Relaxed structures from a DFT study of As on C's site at the coherent twin boundary on (111) in C (Fd-3m)

They can include metastable forms and reference structures, such as a clean host or a free molecule. Learned potentials proposed many of the starting structures, and made any amorphous part.

A guest at one site (AsC431, charge +1), relaxed in r2SCAN:
432
Lattice="7.5515 -4.3599 0 0 8.7197 0 0 0 37.0507" pbc="T T T"
C 6.292 -2.18 1.493
C 0 0 1.491
C 2.517 0 1.494
C 5.033 0 1.491
C 7.55 0 1.493
C 1.258 2.18 1.494
C 3.775 2.18 1.494
C 6.293 2.18 1.493
C 2.517 4.359 1.491
C 5.035 4.36 1.493
C 1.258 6.539 1.493
C 3.775 6.539 1.493
C 5.034 -2.907 2.006
C 1.258 -0.727 2.005
C 3.775 -0.727 2.005
C 6.29 -0.725 2.003
C -0.001 1.453 2.005
C 2.517 1.453 2.008
C 5.034 1.453 2.005
C 1.258 3.633 2.005
C 3.775 3.633 2.005
C 6.295 3.635 2.003
C 0 5.813 2.006
C 2.517 5.81 2.003
C 5.034 -2.907 3.546
C 7.549 -2.905 3.544
C 3.775 -0.729 3.544
C 6.288 -0.724 3.54
C 2.517 1.453 3.55
C 5.036 1.455 3.544
C 1.256 3.634 3.544
C 3.778 3.634 3.544
C 6.297 3.636 3.54
C 0 5.813 3.546
C 2.517 5.807 3.54
C 1.258 7.99 3.544
C 7.541 -1.448 4.049
C 5.044 2.912 4.049
C 2.517 7.255 4.049
C 6.294 -3.632 4.059
C 5.032 -1.453 4.059
C 1.257 0.726 4.06
C 3.777 0.726 4.06
C 6.292 0.728 4.059
C 2.517 2.908 4.06
C 1.257 5.085 4.059
C 3.776 5.085 4.059
C 0.001 7.266 4.059
C 6.293 -3.63 5.602
C 5.031 -1.455 5.602
C 7.531 -1.442 5.578
C 1.25 0.722 5.602
C 3.784 0.722 5.602
C 6.293 0.73 5.602
C 2.517 2.916 5.602
C 5.054 2.918 5.578
C 1.255 5.085 5.602
C 3.779 5.085 5.602
C 2.517 7.243 5.578
C 0.003 7.264 5.602
C 6.283 -2.177 6.117
C 2.517 -0.041 6.085
C 5.037 -0.002 6.121
C 7.544 0.007 6.117
C 1.223 2.2 6.085
C 3.811 2.2 6.085
C 6.302 2.183 6.117
C 2.517 4.363 6.121
C 5.041 4.366 6.117
C 7.548 4.358 6.121
C 1.256 6.53 6.117
C 3.778 6.53 6.117
C 2.517 -0.205 7.601
C 1.081 2.282 7.601
C 3.953 2.282 7.601
C 6.26 -2.174 7.67
C 5.037 -0.002 7.665
C 7.53 0.025 7.67
C 6.325 2.186 7.67
C 2.517 4.363 7.665
C 5.056 4.385 7.67
C 7.548 4.358 7.665
C 1.247 6.508 7.67
C 3.787 6.508 7.67
C 5.034 -2.907 8.191
C 7.495 -2.894 8.187
C 3.792 -0.782 8.187
C 6.284 -0.722 8.193
As 2.517 1.453 8.208
C 5.09 1.466 8.187
C 6.301 3.638 8.193
C 1.219 3.675 8.187
C 3.815 3.675 8.187
C 0 5.813 8.191
C 2.517 5.804 8.193
C 1.242 7.938 8.187
C 5.034 -2.907 9.769
C 7.543 -2.903 9.775
C 3.777 -0.736 9.775
C 6.291 -0.725 9.767
C 5.043 1.457 9.775
C 1.251 3.639 9.775
C 3.783 3.639 9.775
C 6.295 3.634 9.767
C 0 5.813 9.769
C 2.517 5.811 9.767
C 1.257 7.984 9.775
C 2.517 1.453 9.987
C 6.288 -2.177 10.292
C 2.517 -0.026 10.343
C 5.036 -0.001 10.287
C 7.547 0.002 10.292
C 1.236 2.193 10.343
C 3.798 2.193 10.343
C 6.297 2.183 10.292
C 2.517 4.362 10.287
C 5.039 4.362 10.292
C 7.55 4.359 10.287
C 1.259 6.535 10.292
C 3.775 6.535 10.292
C 6.29 -2.178 11.837
C -0.001 0 11.835
C 5.035 0 11.835
C 7.549 0.002 11.837
C 6.296 2.182 11.837
C 2.517 4.36 11.835
C 5.037 4.361 11.837
C 1.259 6.537 11.837
C 3.776 6.537 11.837
C 2.517 -0.02 11.866
C 1.241 2.19 11.866
C 3.793 2.19 11.866
C 6.293 -3.632 12.349
C 5.033 -1.454 12.349
C 6.293 0.728 12.349
C 1.257 5.086 12.349
C 3.777 5.086 12.349
C 0.001 7.266 12.349
C 7.542 -1.448 12.364
C 1.254 0.724 12.361
C 3.78 0.724 12.361
C 2.517 2.912 12.361
C 5.044 2.912 12.364
C 2.517 7.256 12.364
C 6.293 -3.633 13.892
C 5.034 -1.453 13.892
C 7.546 -1.45 13.899
C 1.256 0.725 13.898
C 3.778 0.725 13.898
C 6.292 0.727 13.892
C 2.517 2.909 13.898
C 5.039 2.91 13.899
C 1.258 5.086 13.892
C 3.776 5.086 13.892
C 0.001 7.267 13.892
C 2.517 7.26 13.899
C 5.034 -2.907 14.405
C 7.55 -2.906 14.409
C 3.776 -0.729 14.409
C 6.29 -0.725 14.409
C 2.517 1.453 14.407
C 5.036 1.454 14.409
C 1.257 3.634 14.409
C 3.777 3.634 14.408
C 6.295 3.635 14.409
C 0 5.813 14.405
C 2.517 5.81 14.409
C 1.258 7.991 14.409
C 5.034 -2.907 15.946
C 7.551 -2.906 15.947
C 3.776 -0.727 15.947
C 6.291 -0.726 15.948
C 2.517 1.453 15.947
C 5.035 1.454 15.947
C 1.258 3.634 15.947
C 3.776 3.634 15.947
C 6.294 3.634 15.948
C 0 5.813 15.946
C 2.517 5.811 15.948
C 1.258 7.992 15.947
C 3.776 -2.181 16.459
C 6.292 -2.18 16.459
C 0 0 16.46
C 2.517 0 16.459
C 5.034 0 16.46
C 1.258 2.18 16.459
C 3.776 2.18 16.459
C 6.293 2.18 16.459
C -0.001 4.36 16.459
C 2.517 4.36 16.46
C 5.035 4.36 16.459
C 1.258 6.539 16.459
C 3.776 -2.18 17.999
C 6.292 -2.18 17.999
C 0 0 17.999
C 2.517 0 17.999
C 5.034 0 17.999
C 1.258 2.18 17.999
C 3.776 2.18 17.999
C 6.293 2.18 17.999
C 0 4.36 17.999
C 2.517 4.36 17.999
C 5.034 4.36 17.999
C 1.258 6.539 17.999
C 6.293 -3.633 18.511
C 2.517 -1.453 18.511
C 5.034 -1.453 18.511
C 1.259 0.727 18.511
C 3.776 0.727 18.511
C 6.293 0.727 18.511
C 0 2.907 18.511
C 2.517 2.906 18.511
C 5.034 2.907 18.511
C 1.258 5.086 18.511
C 3.776 5.086 18.511
C 0 7.266 18.511
C 6.293 -3.633 20.05
C 2.517 -1.453 20.05
C 5.034 -1.453 20.05
C 1.258 0.727 20.05
C 3.775 0.727 20.05
C 6.293 0.727 20.05
C 0 2.907 20.05
C 2.517 2.906 20.05
C 5.034 2.907 20.05
C 1.258 5.086 20.05
C 3.776 5.086 20.05
C 0 7.266 20.05
C 5.034 -2.907 20.563
C 1.258 -0.727 20.563
C 3.776 -0.727 20.563
C 6.293 -0.727 20.563
C 0 1.453 20.563
C 2.517 1.453 20.563
C 5.034 1.453 20.563
C 1.258 3.633 20.563
C 3.776 3.633 20.563
C 6.293 3.633 20.563
C 0 5.813 20.563
C 2.517 5.813 20.563
C 5.034 -2.907 22.102
C 1.258 -0.727 22.102
C 3.775 -0.727 22.102
C 6.293 -0.727 22.102
C 0 1.453 22.102
C 2.517 1.453 22.102
C 5.034 1.453 22.102
C 1.258 3.633 22.102
C 3.776 3.633 22.102
C 6.293 3.633 22.102
C 0 5.813 22.102
C 2.517 5.813 22.102
C 3.775 -2.18 22.614
C 6.293 -2.18 22.614
C 0 0 22.614
C 2.517 0 22.614
C 5.034 0 22.614
C 1.258 2.18 22.614
C 3.776 2.18 22.614
C 6.293 2.18 22.614
C 0 4.36 22.614
C 2.517 4.36 22.614
C 5.034 4.36 22.614
C 1.258 6.54 22.614
C 3.775 -2.18 24.153
C 6.293 -2.18 24.153
C 0 0 24.153
C 2.517 0 24.153
C 5.034 0 24.153
C 1.258 2.18 24.153
C 3.775 2.18 24.153
C 6.293 2.18 24.153
C 0 4.36 24.153
C 2.517 4.36 24.153
C 5.034 4.36 24.153
C 1.258 6.54 24.153
C 6.293 -3.633 24.666
C 2.517 -1.453 24.666
C 5.034 -1.453 24.666
C 1.258 0.727 24.666
C 3.775 0.727 24.666
C 6.293 0.727 24.666
C 0 2.907 24.666
C 2.517 2.907 24.666
C 5.034 2.907 24.666
C 1.258 5.086 24.666
C 3.775 5.086 24.666
C 0 7.266 24.666
C 6.293 -3.633 26.204
C 2.517 -1.453 26.204
C 5.034 -1.453 26.204
C 1.258 0.727 26.204
C 3.775 0.727 26.204
C 6.293 0.727 26.204
C 0 2.906 26.204
C 2.517 2.906 26.204
C 5.034 2.906 26.204
C 1.258 5.086 26.204
C 3.775 5.086 26.204
C 0 7.266 26.204
C 5.034 -2.907 26.72
C 1.258 -0.727 26.72
C 3.775 -0.727 26.72
C 6.293 -0.727 26.72
C 0 1.453 26.72
C 2.517 1.453 26.72
C 5.034 1.453 26.72
C 1.258 3.633 26.72
C 3.775 3.633 26.72
C 6.293 3.633 26.72
C 0 5.813 26.72
C 2.517 5.813 26.72
C 5.034 -2.907 28.283
C 1.258 -0.727 28.283
C 3.775 -0.727 28.283
C 6.293 -0.727 28.283
C 0 1.453 28.283
C 2.517 1.453 28.283
C 5.034 1.453 28.283
C 1.258 3.633 28.283
C 3.775 3.633 28.283
C 6.293 3.633 28.283
C 0 5.813 28.283
C 2.517 5.813 28.283
C 6.293 -3.633 28.799
C 2.517 -1.453 28.799
C 5.034 -1.453 28.799
C 1.258 0.727 28.799
C 3.775 0.727 28.799
C 6.293 0.727 28.799
C 0 2.906 28.799
C 2.517 2.906 28.799
C 5.034 2.906 28.799
C 1.258 5.086 28.799
C 3.775 5.086 28.799
C 0 7.266 28.799
C 6.292 -3.633 30.337
C 2.517 -1.453 30.337
C 5.034 -1.453 30.337
C 1.258 0.726 30.337
C 3.775 0.726 30.337
C 6.292 0.726 30.337
C 0 2.906 30.337
C 2.517 2.906 30.337
C 5.034 2.906 30.337
C 1.258 5.086 30.337
C 3.775 5.086 30.337
C 0 7.266 30.337
C 3.775 -2.18 30.849
C 6.292 -2.18 30.849
C 0 0 30.849
C 2.517 0 30.849
C 5.034 0 30.849
C 1.258 2.18 30.849
C 3.775 2.18 30.849
C 6.292 2.18 30.849
C 0 4.36 30.849
C 2.517 4.36 30.849
C 5.034 4.36 30.849
C 1.258 6.54 30.849
C 3.775 -2.18 32.388
C 6.292 -2.18 32.388
C 0 0 32.388
C 2.517 0 32.388
C 5.034 0 32.388
C 1.258 2.18 32.388
C 3.775 2.18 32.388
C 6.292 2.18 32.388
C 0 4.36 32.388
C 2.517 4.36 32.388
C 5.034 4.36 32.388
C 1.258 6.54 32.388
C 5.034 -2.907 32.901
C 1.258 -0.727 32.901
C 3.775 -0.727 32.901
C 6.292 -0.727 32.901
C 0 1.453 32.901
C 2.517 1.453 32.901
C 5.034 1.453 32.901
C 1.258 3.633 32.901
C 3.775 3.633 32.901
C 6.292 3.633 32.901
C 0 5.813 32.901
C 2.517 5.813 32.901
C 5.034 -2.907 34.44
C 1.258 -0.727 34.44
C 3.775 -0.727 34.44
C 6.292 -0.727 34.44
C 0 1.453 34.44
C 2.517 1.453 34.439
C 5.034 1.453 34.44
C 1.258 3.633 34.44
C 3.775 3.633 34.44
C 6.292 3.633 34.44
C 0 5.813 34.44
C 2.517 5.813 34.44
C 6.292 -3.633 34.952
C 2.517 -1.453 34.952
C 5.034 -1.453 34.952
C 1.258 0.727 34.952
C 3.775 0.727 34.952
C 6.292 0.727 34.952
C 0 2.906 34.952
C 2.517 2.906 34.952
C 5.034 2.906 34.952
C 1.258 5.086 34.952
C 3.775 5.086 34.952
C 0 7.266 34.952
C 6.293 -3.633 36.491
C 2.517 -1.453 36.492
C 5.034 -1.453 36.491
C 1.258 0.727 36.491
C 3.775 0.727 36.491
C 6.292 0.727 36.491
C 0 2.906 36.492
C 2.517 2.906 36.491
C 5.034 2.906 36.492
C 1.258 5.086 36.491
C 3.775 5.086 36.491
C 0 7.266 36.491
C 3.775 -2.18 37.004
C 6.292 -2.18 37.004
C 0 0 37.003
C 2.517 0 37.004
C 5.033 0 37.003
C 1.258 2.18 37.004
C 3.775 2.18 37.004
C 6.293 2.18 37.004
C -0.001 4.36 37.004
C 2.517 4.359 37.003
C 5.034 4.36 37.004
C 1.258 6.539 37.004

A guest at one site (AsC431, charge +1), relaxed in r2SCAN:
432
Lattice="7.5515 -4.3599 0 0 8.7197 0 0 0 37.0507" pbc="T T T"
C 3.774 -2.179 1.489
C 6.292 -2.179 1.49
C 0 0 1.492
C 2.519 0.001 1.49
C 5.035 0 1.493
C 1.26 2.181 1.49
C 3.778 2.181 1.489
C 6.293 2.178 1.49
C 0 4.357 1.489
C 2.517 4.36 1.493
C 5.033 4.36 1.49
C 1.259 6.538 1.49
C 5.03 -2.904 1.999
C 1.261 -0.728 2.001
C 3.776 -0.726 2.006
C 6.293 -0.727 2.006
C 0 1.456 2.001
C 2.522 1.456 1.999
C 5.035 1.453 2.006
C 1.259 3.633 2.006
C 3.776 3.634 2.006
C 6.291 3.632 2.001
C 0 5.807 1.999
C 2.517 5.813 2.006
C 5.026 -2.902 3.534
C 1.264 -0.73 3.539
C 3.777 -0.726 3.548
C 6.292 -0.726 3.548
C 0 1.459 3.539
C 2.526 1.458 3.534
C 5.035 1.452 3.548
C 1.26 3.634 3.548
C 3.775 3.634 3.548
C 6.288 3.63 3.539
C 0 5.803 3.534
C 2.517 5.812 3.548
C 6.275 -3.623 4.034
C 1.277 0.737 4.034
C 0 7.246 4.034
C 2.52 -1.455 4.062
C 5.033 -1.452 4.061
C 3.778 0.727 4.061
C 6.293 0.725 4.061
C 0 2.91 4.062
C 2.519 2.908 4.061
C 5.032 2.905 4.062
C 1.259 5.085 4.061
C 3.774 5.087 4.061
C 6.271 -3.62 5.558
C 2.524 -1.457 5.608
C 5.034 -1.451 5.608
C 1.281 0.74 5.558
C 3.778 0.726 5.608
C 6.292 0.725 5.608
C 0 2.914 5.609
C 2.518 2.909 5.608
C 5.028 2.903 5.609
C 1.26 5.085 5.608
C 3.774 5.086 5.608
C 0 7.241 5.558
C 0 0 5.911
C 3.781 -2.183 6.13
C 6.294 -2.169 6.123
C 2.526 -0.006 6.123
C 5.034 0 6.127
C 1.258 2.191 6.123
C 3.77 2.177 6.13
C 6.283 2.175 6.123
C 0 4.366 6.13
C 2.517 4.36 6.127
C 5.026 4.354 6.123
C 1.269 6.535 6.123
C 3.784 -2.185 7.679
C 6.274 -2.126 7.685
As 0 0 7.679
C 2.574 -0.01 7.685
C 5.034 0 7.677
C 6.256 2.136 7.685
C 1.278 2.234 7.685
C 3.768 2.175 7.679
C 4.978 4.35 7.685
C 0 4.369 7.679
C 2.517 4.36 7.677
C 1.296 6.496 7.685
C 5.032 -2.905 8.209
C 3.81 -0.731 8.199
C 6.28 -0.695 8.199
C 5.014 1.426 8.199
C 2.52 1.455 8.209
C 3.742 3.629 8.199
C 1.272 3.665 8.199
C 0 5.811 8.209
C 2.538 5.786 8.199
C 1.44 -0.831 8.276
C 0 1.662 8.276
C 6.112 3.529 8.276
C 5.036 -2.907 9.781
C 1.297 -0.749 9.813
C 3.787 -0.729 9.778
C 6.289 -0.716 9.778
C 5.027 1.445 9.778
C 0 1.498 9.813
C 2.516 1.452 9.781
C 1.262 3.644 9.778
C 3.765 3.631 9.778
C 6.254 3.611 9.813
C 0 5.815 9.781
C 2.525 5.804 9.778
C 3.779 -2.182 10.296
C 6.286 -2.166 10.311
C 0 0 10.29
C 2.533 -0.001 10.311
C 5.034 0 10.3
C 1.266 2.194 10.311
C 3.773 2.178 10.296
C 6.285 2.167 10.311
C 0 4.364 10.296
C 2.517 4.36 10.3
C 5.019 4.359 10.311
C 1.267 6.527 10.311
C 3.776 -2.18 11.839
C 6.288 -2.175 11.845
C 0 0 11.835
C 2.524 0.001 11.845
C 5.034 0 11.841
C 1.263 2.185 11.845
C 3.775 2.18 11.839
C 6.29 2.173 11.845
C 0 4.36 11.839
C 2.517 4.36 11.841
C 5.027 4.361 11.845
C 1.261 6.533 11.845
C 6.291 -3.632 12.351
C 2.519 -1.454 12.355
C 5.032 -1.452 12.357
C 1.261 0.728 12.351
C 3.778 0.728 12.357
C 6.293 0.724 12.357
C 0 2.909 12.355
C 2.519 2.908 12.357
C 5.032 2.905 12.355
C 1.259 5.084 12.357
C 3.773 5.087 12.357
C 0 7.264 12.351
C 6.293 -3.633 13.892
C 2.518 -1.454 13.894
C 5.033 -1.453 13.895
C 1.259 0.727 13.892
C 3.777 0.727 13.895
C 6.293 0.725 13.895
C 0 2.907 13.894
C 2.518 2.907 13.895
C 5.034 2.906 13.894
C 1.259 5.085 13.895
C 3.775 5.087 13.895
C 0 7.266 13.892
C 5.034 -2.906 14.406
C 1.259 -0.727 14.405
C 3.776 -0.726 14.407
C 6.293 -0.727 14.407
C 0 1.453 14.405
C 2.518 1.453 14.406
C 5.035 1.453 14.407
C 1.259 3.633 14.407
C 3.776 3.634 14.407
C 6.293 3.633 14.405
C 0 5.813 14.406
C 2.517 5.813 14.407
C 5.035 -2.907 15.945
C 1.258 -0.727 15.945
C 3.776 -0.727 15.946
C 6.293 -0.727 15.946
C 0 1.453 15.945
C 2.517 1.453 15.945
C 5.035 1.453 15.946
C 1.259 3.633 15.946
C 3.776 3.633 15.946
C 6.293 3.633 15.945
C 0 5.813 15.945
C 2.517 5.813 15.946
C 3.776 -2.18 16.458
C 6.293 -2.18 16.458
C 0 0 16.457
C 2.517 0 16.458
C 5.034 0 16.458
C 1.259 2.18 16.458
C 3.776 2.18 16.458
C 6.293 2.18 16.458
C 0 4.36 16.458
C 2.517 4.36 16.458
C 5.035 4.36 16.458
C 1.258 6.54 16.458
C 3.776 -2.18 17.997
C 6.293 -2.18 17.997
C 0 0 17.997
C 2.517 0 17.997
C 5.034 0 17.997
C 1.259 2.18 17.997
C 3.776 2.18 17.997
C 6.293 2.18 17.997
C 0 4.36 17.997
C 2.517 4.36 17.997
C 5.035 4.36 17.997
C 1.259 6.54 17.997
C 6.293 -3.633 18.51
C 2.517 -1.453 18.51
C 5.034 -1.453 18.51
C 1.259 0.727 18.51
C 3.776 0.727 18.51
C 6.293 0.727 18.51
C 0 2.907 18.51
C 2.517 2.907 18.51
C 5.034 2.907 18.51
C 1.259 5.087 18.51
C 3.776 5.086 18.51
C 0 7.267 18.51
C 6.293 -3.633 20.049
C 2.517 -1.453 20.049
C 5.034 -1.453 20.049
C 1.259 0.727 20.049
C 3.776 0.727 20.049
C 6.293 0.727 20.049
C 0 2.907 20.049
C 2.517 2.907 20.049
C 5.034 2.907 20.049
C 1.259 5.087 20.049
C 3.776 5.087 20.049
C 0 7.267 20.049
C 5.034 -2.907 20.561
C 1.259 -0.727 20.561
C 3.776 -0.727 20.561
C 6.293 -0.727 20.561
C 0 1.453 20.561
C 2.517 1.453 20.561
C 5.034 1.453 20.561
C 1.259 3.633 20.561
C 3.776 3.633 20.561
C 6.293 3.633 20.561
C 0 5.813 20.561
C 2.517 5.813 20.561
C 5.034 -2.907 22.1
C 1.259 -0.727 22.1
C 3.776 -0.727 22.1
C 6.293 -0.727 22.1
C 0 1.453 22.1
C 2.517 1.453 22.1
C 5.034 1.453 22.1
C 1.259 3.633 22.1
C 3.776 3.633 22.1
C 6.293 3.633 22.1
C 0 5.813 22.1
C 2.517 5.813 22.1
C 3.776 -2.18 22.613
C 6.293 -2.18 22.613
C 0 0 22.613
C 2.517 0 22.613
C 5.034 0 22.613
C 1.259 2.18 22.613
C 3.776 2.18 22.613
C 6.293 2.18 22.613
C 0 4.36 22.613
C 2.517 4.36 22.613
C 5.034 4.36 22.613
C 1.259 6.54 22.613
C 3.776 -2.18 24.152
C 6.293 -2.18 24.152
C 0 0 24.152
C 2.517 0 24.152
C 5.034 0 24.152
C 1.259 2.18 24.152
C 3.776 2.18 24.152
C 6.293 2.18 24.152
C 0 4.36 24.152
C 2.517 4.36 24.152
C 5.034 4.36 24.152
C 1.259 6.54 24.152
C 6.293 -3.633 24.664
C 2.517 -1.453 24.664
C 5.034 -1.453 24.664
C 1.259 0.727 24.664
C 3.776 0.727 24.664
C 6.293 0.727 24.664
C 0 2.907 24.664
C 2.517 2.907 24.664
C 5.034 2.907 24.664
C 1.259 5.087 24.664
C 3.776 5.087 24.664
C 0 7.266 24.664
C 6.293 -3.633 26.202
C 2.517 -1.453 26.202
C 5.035 -1.453 26.202
C 1.259 0.727 26.202
C 3.776 0.727 26.202
C 6.293 0.727 26.202
C 0 2.907 26.202
C 2.517 2.907 26.202
C 5.035 2.907 26.202
C 1.259 5.087 26.202
C 3.776 5.087 26.202
C 0 7.267 26.202
C 5.035 -2.906 26.718
C 1.259 -0.727 26.718
C 3.776 -0.727 26.718
C 6.293 -0.727 26.718
C 0 1.453 26.718
C 2.517 1.453 26.718
C 5.035 1.453 26.718
C 1.259 3.633 26.718
C 3.776 3.633 26.718
C 6.293 3.633 26.718
C 0 5.813 26.718
C 2.517 5.813 26.718
C 5.035 -2.906 28.281
C 1.259 -0.727 28.281
C 3.776 -0.727 28.281
C 6.293 -0.727 28.281
C 0 1.453 28.281
C 2.517 1.453 28.281
C 5.035 1.453 28.281
C 1.259 3.633 28.281
C 3.776 3.633 28.281
C 6.293 3.633 28.281
C 0 5.813 28.281
C 2.517 5.813 28.281
C 6.293 -3.633 28.797
C 2.517 -1.453 28.797
C 5.035 -1.453 28.797
C 1.259 0.727 28.797
C 3.776 0.727 28.797
C 6.293 0.727 28.797
C 0 2.907 28.797
C 2.517 2.907 28.797
C 5.035 2.907 28.797
C 1.259 5.087 28.797
C 3.776 5.087 28.797
C 0 7.267 28.797
C 6.293 -3.633 30.335
C 2.517 -1.453 30.335
C 5.035 -1.453 30.335
C 1.259 0.727 30.335
C 3.776 0.727 30.335
C 6.293 0.727 30.335
C 0 2.907 30.335
C 2.517 2.907 30.335
C 5.035 2.907 30.335
C 1.259 5.087 30.335
C 3.776 5.087 30.335
C 0 7.267 30.335
C 3.776 -2.18 30.847
C 6.293 -2.18 30.847
C 0 0 30.847
C 2.517 0 30.847
C 5.035 0 30.847
C 1.259 2.18 30.847
C 3.776 2.18 30.847
C 6.293 2.18 30.847
C 0 4.36 30.847
C 2.517 4.36 30.847
C 5.035 4.36 30.847
C 1.259 6.54 30.847
C 3.776 -2.18 32.386
C 6.293 -2.18 32.386
C 0 0 32.386
C 2.517 0 32.386
C 5.035 0 32.386
C 1.259 2.18 32.386
C 3.776 2.18 32.386
C 6.293 2.18 32.386
C 0 4.36 32.386
C 2.517 4.36 32.386
C 5.035 4.36 32.386
C 1.259 6.54 32.386
C 5.035 -2.906 32.899
C 1.259 -0.727 32.899
C 3.776 -0.727 32.899
C 6.293 -0.727 32.899
C 0 1.453 32.899
C 2.517 1.453 32.899
C 5.035 1.453 32.899
C 1.259 3.633 32.899
C 3.776 3.633 32.899
C 6.293 3.633 32.899
C 0 5.813 32.899
C 2.517 5.813 32.899
C 5.034 -2.906 34.438
C 1.259 -0.727 34.438
C 3.776 -0.726 34.438
C 6.293 -0.727 34.438
C 0 1.453 34.438
C 2.518 1.453 34.438
C 5.035 1.453 34.438
C 1.259 3.633 34.438
C 3.776 3.633 34.438
C 6.293 3.633 34.438
C 0 5.813 34.438
C 2.517 5.813 34.438
C 6.293 -3.633 34.951
C 2.517 -1.453 34.95
C 5.034 -1.453 34.95
C 1.259 0.727 34.951
C 3.776 0.727 34.95
C 6.293 0.726 34.95
C 0 2.906 34.95
C 2.518 2.907 34.95
C 5.035 2.907 34.95
C 1.259 5.086 34.95
C 3.776 5.087 34.95
C 0 7.266 34.951
C 6.293 -3.633 36.49
C 2.517 -1.453 36.489
C 5.034 -1.453 36.49
C 1.259 0.727 36.49
C 3.777 0.727 36.49
C 6.293 0.726 36.49
C 0 2.906 36.489
C 2.518 2.907 36.49
C 5.035 2.907 36.489
C 1.259 5.086 36.49
C 3.775 5.087 36.49
C 0 7.266 36.49
C 3.775 -2.179 37.001
C 6.293 -2.179 37.002
C 0 0 37.003
C 2.518 0 37.002
C 5.035 0 37.003
C 1.259 2.181 37.002
C 3.777 2.181 37.001
C 6.293 2.179 37.002
C 0 4.358 37.001
C 2.517 4.36 37.003
C 5.034 4.36 37.002
C 1.259 6.539 37.002
